Relaxed structures: amorphous Ni50B38Ta12

A learned potential made each cell by melting and quenching, and DFT then relaxed it at 0 K.

A cell of the glass, with its volume free (38 B, 50 Ni and 12 Ta atoms), relaxed in r2SCAN:
100
Lattice="9.8569 0 0 0 9.8569 0 0 0 9.8569" pbc="T T T"
B 4.921 4.665 0.046
B 8.992 5.068 0.224
Ta 6.292 1.706 0.529
Ni 7.261 6.59 0.527
Ni 2.799 4.677 0.585
Ta 0.139 8.655 0.64
Ta 4.523 6.843 0.725
B 2.46 8.393 0.886
B 9.362 6.512 1.182
Ni 6.396 8.93 1.169
Ni 2.338 0.601 1.307
B 1.343 2.843 1.27
Ta 8.852 2.837 1.297
B 6.053 5.155 1.456
B 4.256 1.377 1.566
Ni 8.392 0.443 1.812
Ni 4.734 3.521 1.776
Ni 0.715 4.955 1.764
B 6.817 3.568 2.081
Ni 2.223 6.854 2.067
Ni 8.211 5.209 2.344
Ni 8.159 7.821 2.369
B 3.241 5.24 2.464
B 6.389 6.606 2.503
B 1.549 8.755 2.511
Ta 3.989 8.968 2.536
B 7.283 1.957 2.804
B 0.452 3.38 2.928
Ni 2.526 3.384 2.883
B 9.726 8.96 2.94
Ni 5.703 0.779 2.96
B 3.261 1.397 3.004
Ta 0.793 1.176 3.288
Ni 6.126 4.764 3.574
Ni 4.4 6.528 3.585
Ni 0.175 6.96 3.601
Ni 6.065 8.243 3.642
B 0.079 4.937 3.74
B 4.043 4.532 3.873
Ni 4.541 2.562 4.129
Ta 7.938 9.792 4.141
Ni 2.075 5.563 4.289
Ni 2.349 8.014 4.285
Ta 8.269 3.287 4.375
Ni 7.716 6.567 4.425
B 6.506 1.769 4.503
B 2.648 2.127 4.537
Ni 3.32 0.272 4.699
Ni 1.013 3.424 4.836
B 4.29 8.231 4.821
B 5.027 5.226 5.182
Ni 0.335 9.074 5.215
B 9.501 1.311 5.335
B 9.12 7.361 5.511
B 1.063 7.121 5.558
Ni 9.62 5.402 5.715
Ni 5.873 7.277 5.841
Ta 5.498 0.115 5.944
Ni 1.501 1.411 6.011
Ni 5.898 3.006 5.981
Ta 3.201 4.052 6.079
Ni 7.033 5.095 6.133
Ni 3.634 6.768 6.065
Ni 7.705 1.409 6.288
Ni 7.932 8.673 6.38
Ni 2.451 8.929 6.623
Ni 3.795 1.779 6.679
Ni 9.522 2.878 6.738
B 5.114 5.238 6.86
Ni 1.73 5.931 7.017
B 7.598 3.422 7.067
B 0.769 4.305 7.293
Ni 0.098 7.563 7.484
B 6.463 8.109 7.507
Ta 9.637 0.24 7.633
B 1.675 2.706 7.658
B 6.498 2.129 7.806
B 2.057 1.001 7.891
B 3.675 0.244 7.97
Ni 8.759 4.975 8.035
B 2.709 7.373 7.958
Ni 4.506 8.218 7.965
Ni 5.154 3.537 8.241
Ni 6.185 6.228 8.238
Ni 6.731 0.161 8.298
B 5.02 1.357 8.27
B 2.266 4.297 8.28
Ni 3.781 5.565 8.352
Ni 8.302 2.311 8.679
Ni 8.058 8.228 8.847
Ni 2.139 9.139 8.954
Ni 0.661 3.692 9.32
B 9.241 6.661 9.273
B 6.067 8.058 9.28
Ta 3.178 2.365 9.463
Ni 1.649 6.747 9.489
B 8.379 0.47 9.665
Ni 0.535 1.281 9.807
Ni 7.076 4.23 9.809
Ni 4.457 9.779 9.844

A cell of the glass, with its volume free (38 B, 50 Ni and 12 Ta atoms), relaxed in r2SCAN:
100
Lattice="9.8886 0 0 0 9.8886 0 0 0 9.8886" pbc="T T T"
B 2.105 1.595 0.052
B 1.937 5.524 0.062
Ni 9.042 7.706 0.206
Ni 4.411 8.795 0.171
Ta 9.738 2.155 0.286
Ni 6.732 8.436 0.527
Ni 2.617 3.638 0.583
Ni 7.699 4.019 0.603
B 7.234 1.959 0.689
Ta 1.388 9.424 0.926
Ni 2.929 6.935 0.963
Ta 3.99 1.186 1.433
B 9.471 4.244 1.474
Ta 8.515 9.822 1.54
B 6.296 4.974 1.583
Ni 0.408 6.035 1.637
Ni 4.367 5.061 1.768
B 5.284 8.764 1.927
Ni 6.267 0.68 2.021
B 8.12 7.393 2.129
B 9.814 7.949 2.131
B 3.44 8.67 2.098
Ni 1.773 1.976 2.2
Ni 6.154 6.902 2.223
Ni 8.016 2.457 2.517
Ni 5.597 3.144 2.458
B 3.528 3.35 2.538
Ni 8.048 5.189 2.618
B 9.806 1.471 2.779
Ni 2.241 5.058 2.791
B 2.564 0.048 3.033
Ni 1.773 7.792 2.961
Ni 0.191 3.578 3.221
Ni 3.981 6.934 3.294
Ni 0.261 9.476 3.537
B 8.418 0.709 3.732
Ni 7.216 8.844 3.674
Ni 4.618 9.345 3.678
B 2.211 3.247 3.759
B 7.325 6.75 3.779
Ni 9.228 7.171 3.926
Ni 3.541 1.737 3.986
B 7.237 3.646 4.013
Ni 5.944 5.198 4.057
B 5.721 7.464 4.221
Ta 6.186 1.48 4.345
Ni 1.138 1.585 4.579
B 1.445 4.546 4.593
Ni 2.007 6.416 4.837
Ni 2.437 9.198 4.928
Ni 8.569 2.288 4.988
Ni 8.704 4.869 4.951
B 0.806 8.079 4.958
Ta 3.788 4.397 5.139
B 0.365 3.417 5.423
Ni 4.355 7.113 5.639
B 2.757 0.989 5.849
Ni 5.9 9.128 5.774
Ta 8.809 9.35 5.773
B 9.642 6.841 5.9
Ta 7.109 6.88 6.079
Ni 4.519 1.766 6.188
B 0.194 1.829 6.28
Ta 6.538 3.805 6.311
Ni 0.917 5.132 6.517
Ni 2.019 2.719 6.589
Ni 6.897 1.241 6.72
B 2.802 6.013 6.652
Ni 1.417 7.732 6.83
B 8.783 5.383 6.874
Ni 9.082 3.435 7.104
Ni 3.69 9.472 7.105
B 4.399 3.517 7.297
B 3.522 7.429 7.389
B 5.575 0.045 7.561
Ni 4.686 5.561 7.601
Ni 8.969 1.101 7.666
B 5.533 2.232 7.835
Ni 9.065 7.07 7.845
Ta 1.41 0.495 7.867
Ni 5.468 7.914 7.949
Ni 7.516 9.107 8.124
Ni 2.673 4.438 8.19
Ni 7.378 5.228 8.331
Ni 3.589 2.012 8.569
Ni 7.414 2.688 8.626
B 1.578 2.846 8.708
B 0.507 8.361 8.681
B 7.261 7.198 8.829
Ni 2.476 8.219 8.855
Ta 9.878 4.824 9.127
B 4.059 7.012 9.076
B 9.4 9.736 9.215
B 3.136 0.248 9.346
B 7.905 0.837 9.325
Ni 5.825 0.892 9.383
Ta 5.294 3.705 9.578
B 1.007 6.961 9.703
B 3.688 5.385 9.752
Ni 5.718 6.226 9.799

A cell of the glass, with its volume free (38 B, 50 Ni and 12 Ta atoms), relaxed in r2SCAN:
100
Lattice="9.8659 0 0 0 9.8659 0 0 0 9.8659" pbc="T T T"
Ni 6.515 0.67 0.146
B 2.689 3.84 0.07
B 2.244 0.078 0.169
B 4.451 3.92 0.224
Ni 4.25 9.771 0.439
Ni 8.847 1.585 0.508
Ni 1.52 2.075 0.533
B 6.199 4.042 0.644
Ta 0.409 4.37 0.693
B 7.081 2.577 0.946
Ni 2.584 5.951 0.878
Ni 5.143 5.626 1.126
Ni 5.084 2.275 1.335
Ni 7.795 5.523 1.303
Ni 5.857 8.213 1.328
Ni 2.495 8.352 1.442
Ni 8.151 9.174 1.448
Ni 0.6 9.82 1.497
Ta 0.124 7.143 1.702
B 4.105 7.231 1.757
B 7.461 7.35 1.945
B 5.439 0.318 2.034
Ni 3.207 3.704 2.02
B 0.253 1.899 2.136
Ni 8.582 3.29 2.189
Ta 2.839 1.084 2.401
Ni 7.104 1.388 2.572
B 1.455 5.385 2.606
B 8.907 0.609 2.73
Ni 6.371 4.005 2.722
B 9.417 5.092 2.752
Ni 4.25 8.9 3.013
Ni 0.989 3.423 3.081
B 4.792 2.97 3.192
Ni 2.884 6.743 3.349
Ni 5.472 6.727 3.292
B 0.684 0.608 3.519
Ni 9.535 8.737 3.615
Ni 7.967 6.559 3.669
Ta 6.894 8.908 3.844
Ni 5.17 1.119 4.01
B 3.358 2.651 4.071
Ni 9.154 2.006 4.19
B 6.674 5.201 4.35
Ni 8.482 4.314 4.431
Ni 2.494 4.55 4.386
Ni 4.773 4.602 4.44
Ni 2.025 9.098 4.354
Ta 0.451 6.328 4.544
B 7.194 1.221 4.621
B 3.389 0.762 4.698
Ni 1.691 1.843 4.886
B 0.67 3.747 5.029
Ni 6.355 2.969 5.085
B 3.744 6.195 5.158
B 8.748 8.018 5.323
B 2.406 7.332 5.431
Ta 4.459 8.572 5.48
Ni 5.902 6.564 5.644
Ni 8.639 0.172 5.705
B 7.983 2.049 5.952
Ni 3.675 2.89 6.072
B 6.332 4.744 6.146
B 9.565 4.65 6.094
B 7.106 8.402 6.063
B 4.516 4.939 6.442
Ni 0.746 8.18 6.431
Ni 2.952 0.38 6.608
Ni 9.838 2.55 6.596
Ta 6.002 0.787 6.744
Ta 1.87 5.308 6.689
Ta 8.228 6.329 6.786
B 1.963 2.03 6.872
B 5.469 3.444 7.009
Ni 7.654 3.667 7.074
Ni 3.887 6.742 7.188
Ni 6.015 7.929 7.646
Ni 8.427 8.751 7.638
B 4.455 9.238 7.947
Ni 8.05 1.458 8.022
Ni 9.688 4.655 8.102
Ni 3.766 4.23 8.187
Ta 0.636 0.467 8.286
Ni 1.601 3.175 8.34
Ni 2.585 8.592 8.308
Ta 6.043 5.447 8.539
Ta 3.63 1.619 8.703
B 9.567 2.682 8.749
B 2.563 6.638 8.729
Ni 5.849 2.758 8.837
Ni 0.379 6.897 8.832
B 1.82 5.138 8.961
B 8.444 5.731 9.214
B 5.748 8.867 9.267
B 8.199 9.795 9.306
Ni 7.991 3.75 9.507
Ni 4.329 7.37 9.509
Ni 7.617 7.495 9.605
B 9.38 8.611 9.64
B 1.189 8.536 9.806

A cell of the glass, with its volume free (38 B, 50 Ni and 12 Ta atoms), relaxed in r2SCAN:
100
Lattice="9.8477 0 0 0 9.8477 0 0 0 9.8477" pbc="T T T"
Ni 3.929 6.897 0.135
Ni 1.963 8.355 0.296
B 2.095 0.597 0.354
B 5.773 6.107 0.416
B 6.573 9.837 0.393
B 8.792 3.741 0.53
Ni 6.741 3.855 0.542
Ni 0.072 9.804 0.688
Ni 1.417 6.141 0.82
Ni 2.157 3.566 0.948
B 3.363 1.655 0.981
B 9.398 5.375 1.065
B 0.226 7.906 1.188
Ni 7.481 6.303 1.26
B 3.286 5.213 1.358
Ta 8.034 1.693 1.508
Ni 5.399 1.078 1.595
B 0.234 3.259 1.647
Ni 4.322 3.318 1.838
Ni 8.088 8.677 1.775
Ta 5.449 8.155 1.905
Ni 1.312 1.516 1.974
Ni 3.296 9.596 1.973
Ni 5.434 5.416 2.271
B 6.312 3.361 2.411
Ni 8.309 4.267 2.417
Ni 3.156 6.929 2.531
Ni 9.496 6.7 2.572
B 9.639 0.421 2.709
B 3.666 1.609 2.715
Ni 1.168 8.701 2.771
Ni 1.168 4.841 2.874
B 4.733 0.41 3.425
B 7.374 2.472 3.51
Ni 6.686 9.833 3.529
Ni 2.384 2.79 3.614
B 8.678 8.985 3.686
B 4.863 6.661 3.779
B 1.543 6.775 3.81
B 8.399 0.976 3.882
Ni 5.238 2.375 3.863
Ta 9.812 2.851 4.036
Ta 3.541 4.774 3.982
Ta 7.201 7.041 3.962
Ni 2.784 0.546 4.222
Ni 6.695 4.285 4.284
Ni 4.438 8.547 4.27
Ni 8.936 5.309 4.514
Ni 0.426 0.198 4.728
Ni 9.789 7.624 4.748
B 1.958 8.522 4.687
Ni 1.195 5.416 5.319
Ni 3.072 6.959 5.336
B 1.863 3.498 5.424
Ni 5.438 0.595 5.518
Ni 7.459 2.131 5.459
B 5.093 3.7 5.451
Ni 5.298 5.732 5.707
Ni 3.619 2.39 5.841
B 9.337 1.537 5.944
B 7.539 5.593 5.914
Ta 7.983 9.36 5.892
B 5.368 8.424 5.993
B 6.713 4.109 6.278
Ta 3.25 9.623 6.522
Ni 1.349 1.966 6.616
Ni 3.101 4.681 6.588
Ni 6.816 7.329 6.598
Ta 9.157 3.854 6.658
Ni 1.194 8.143 6.696
B 0.264 0.254 6.84
B 6.439 1.411 7.046
Ni 9.137 6.516 7.01
B 1.103 5.458 7.336
B 2.631 6.561 7.34
B 4.766 1.253 7.47
Ni 5.146 3.506 7.459
B 7.09 3.029 7.581
Ni 4.53 7.38 7.611
Ni 6.076 9.399 7.644
Ni 8.318 1.424 7.749
B 1.397 3.699 7.78
B 4.374 5.417 7.951
B 7.912 7.707 8.139
Ta 6.912 5.405 8.257
B 2.675 8.057 8.296
Ni 9.264 9.073 8.276
Ni 1.657 0.12 8.358
Ta 3.155 2.419 8.619
B 1.251 6.869 8.568
B 8.162 3.3 8.865
Ni 2.476 5.058 8.873
Ni 9.785 4.805 8.965
Ni 6.086 1.763 9.066
Ta 0.369 2.195 9.287
Ni 6.38 7.838 9.411
Ta 4.213 9.599 9.371
Ni 9.232 7.038 9.52
B 8.146 0.144 9.552
Ni 4.616 4.553 9.689

A cell of the glass, with its volume free (38 B, 50 Ni and 12 Ta atoms), relaxed in r2SCAN:
100
Lattice="9.8436 0 0 0 9.8436 0 0 0 9.8436" pbc="T T T"
Ni 1.368 7.131 0.009
Ni 5.149 3.905 0.127
Ni 3.235 2.517 0.234
B 7.623 6.016 0.207
B 2.014 9.142 0.158
Ni 9.842 5.182 0.353
B 4.165 5.705 0.429
B 5.866 9.501 0.404
Ni 7.7 4.023 0.5
B 2.286 5.286 0.494
Ni 5.809 1.631 0.558
Ni 6.535 7.669 0.611
B 9.75 2.707 1.043
Ni 1.634 1.176 1.45
B 2.57 7.949 1.427
Ni 7.749 9.581 1.435
B 9.459 0.946 1.558
Ni 1.558 3.665 1.554
Ta 3.883 0.046 1.664
B 6.231 3.19 1.708
Ni 6.208 5.482 1.721
Ni 8.601 6.972 1.688
B 4.589 2.697 1.777
Ni 4.331 7.094 1.954
Ni 8.025 2.241 2.087
Ni 3.689 4.674 2.066
B 5.983 8.882 2.153
Ni 1.537 6.14 2.264
Ta 0.509 8.829 2.366
B 7.373 4.017 2.623
Ni 9.382 4.409 2.63
B 6.285 7.234 2.729
B 8.587 0.567 3.093
Ni 3.201 2.423 3.108
B 9.667 6.614 3.327
B 2.216 0.467 3.419
Ta 6.105 1.13 3.393
B 2.104 4.227 3.358
Ni 5.468 3.718 3.524
Ni 2.807 8.31 3.464
Ta 0.536 2.167 3.616
Ni 7.619 8.541 3.625
Ni 5.11 8.545 3.924
B 3.949 0.476 4.004
Ta 7.644 5.743 3.978
Ni 5.156 6.121 4.084
B 1.169 7.285 4.106
Ni 8.071 3.051 4.289
Ni 2.792 6.023 4.292
B 4.46 1.995 4.736
Ni 1.095 9.243 4.923
Ta 0.523 4.952 5.036
Ni 8.311 0.636 5.087
Ni 2.515 1.516 5.198
Ni 9.252 7.519 5.176
B 2.33 7.577 5.432
Ta 3.441 3.973 5.456
B 5.763 4.973 5.631
Ni 6.018 2.849 5.661
Ni 3.482 9.231 5.684
B 1.206 2.951 5.805
Ni 6.871 7.043 5.834
Ni 5.972 9.472 5.949
B 7.821 8.745 6.041
Ni 7.764 4.428 6.146
B 8.209 2.352 6.209
B 9.539 9.159 6.389
Ni 0.515 1.144 6.492
B 6.822 1.257 6.539
B 2.284 6.018 6.459
B 8.801 6.052 6.474
Ta 4.425 6.923 6.479
Ni 4.235 1.723 6.876
B 2.455 0.646 6.979
B 1.757 4.217 7.013
B 6.457 5.607 7.223
Ni 9.643 3.4 7.254
B 4.416 9.177 7.394
Ni 4.936 4.208 7.475
Ni 8.256 0.321 7.583
Ni 8.8 7.707 7.626
Ta 1.694 8.383 7.585
Ni 0.63 5.9 7.663
B 3.153 3.314 7.925
Ni 6.379 8.075 7.989
Ta 6.993 2.941 8.162
Ni 5.857 0.546 8.32
Ni 8.207 5.322 8.334
Ni 3.093 5.676 8.449
B 4.666 2.376 8.698
Ni 3.352 0.5 8.811
Ta 0.897 1.394 8.942
Ni 1.506 3.859 8.95
Ni 5.807 5.934 9.017
B 9.27 3.352 9.22
Ta 4.116 7.928 9.341
B 7.46 9.333 9.278
B 9.22 6.889 9.417
Ni 9.529 9.02 9.641
Ni 8.328 1.464 9.698

A cell of the glass, with its volume free (38 B, 50 Ni and 12 Ta atoms), relaxed in r2SCAN:
100
Lattice="9.8905 0 0 0 9.8905 0 0 0 9.8905" pbc="T T T"
B 0.118 5.813 0.182
Ta 4.111 0.083 0.459
B 4.522 6.231 0.526
Ni 4.89 2.529 0.552
B 0.113 3.243 0.72
Ni 3.351 4.487 0.72
Ni 8.468 4.446 0.927
Ni 5.909 4.818 0.877
Ni 8.997 9.224 0.915
B 7.152 8.386 1.036
B 2.476 8.374 1.175
Ni 8.823 1.804 1.333
Ta 1.988 2.202 1.385
Ni 0.745 7.351 1.441
Ni 6.536 0.987 1.568
Ni 5.6 7.523 1.86
Ni 3.175 6.679 1.962
B 4.689 3.711 2.071
Ta 1.052 4.903 2.197
Ta 8.275 6.594 2.221
Ni 1.317 9.464 2.336
B 3.08 3.907 2.675
B 5.412 9.727 2.669
B 9.445 0.478 2.767
Ni 4.398 1.671 2.815
Ta 6.877 3.281 2.846
B 9.498 8.541 2.842
Ni 3.63 8.876 2.825
Ni 7.566 9.176 2.87
B 8.808 4.462 3.092
Ni 5.425 5.4 3.144
B 2.673 0.726 3.294
B 8.017 1.348 3.252
Ni 9.641 2.604 3.314
B 1.049 1.192 3.451
B 4.32 7.077 3.604
B 4.424 3.709 3.791
B 6.532 6.891 3.791
Ni 3.116 5.424 4.049
B 9.57 5.721 4.021
Ni 0.766 7.357 3.973
Ni 6.374 0.991 4.296
Ni 5.701 8.576 4.338
Ta 2.345 2.746 4.55
Ni 7.638 5.371 4.566
B 1.27 5.368 4.692
Ni 8.284 7.745 4.703
B 4.783 2.33 4.776
Ni 3.781 0.341 4.95
Ni 8.859 0.365 4.966
Ni 2.974 7.717 4.983
Ni 1.481 9.85 4.978
Ni 9.7 3.993 5.135
Ni 7.788 2.678 5.331
Ni 5.173 6.42 5.312
Ni 5.754 4.091 5.359
B 0.196 8.512 5.626
B 7.213 9.312 5.583
B 4.556 8.369 5.905
B 5.864 2.234 6.177
B 1.456 4.482 6.227
B 4.036 1.842 6.285
B 8.008 4.494 6.32
Ni 3.443 4.572 6.277
B 2.335 1.182 6.439
Ta 9.64 6.2 6.425
Ni 5.548 0.272 6.45
Ni 0.856 2.522 6.744
Ni 6.244 8.057 7.015
Ni 8.652 8.669 6.961
Ni 6.716 5.801 7.146
Ni 1.482 7.803 7.095
Ni 0.651 0.162 7.249
B 2.094 5.825 7.207
Ni 3.816 6.864 7.168
B 9.095 3.47 7.273
Ta 7.731 1.134 7.415
B 3.054 2.784 7.43
Ni 6.838 3.49 7.486
Ta 3.361 9.342 7.605
B 7.864 7.154 7.992
Ni 4.952 1.936 8.116
Ta 4.646 4.738 8.426
B 5.489 9.667 8.432
Ni 8.743 5.146 8.519
Ni 2.113 1.457 8.707
Ta 1.351 4.148 8.709
B 9.31 9.753 8.828
Ni 9.59 2.068 8.956
Ni 9.518 7.517 9.038
B 6.943 4.646 9.149
Ni 7.29 8.919 9.066
B 3.347 2.885 9.243
Ni 4.945 7.712 9.182
Ta 2.339 6.743 9.359
B 6.209 0.953 9.476
Ni 1.424 9.207 9.552
B 8.038 0.85 9.723
Ni 7.16 2.728 9.695
Ni 7.098 6.618 9.779
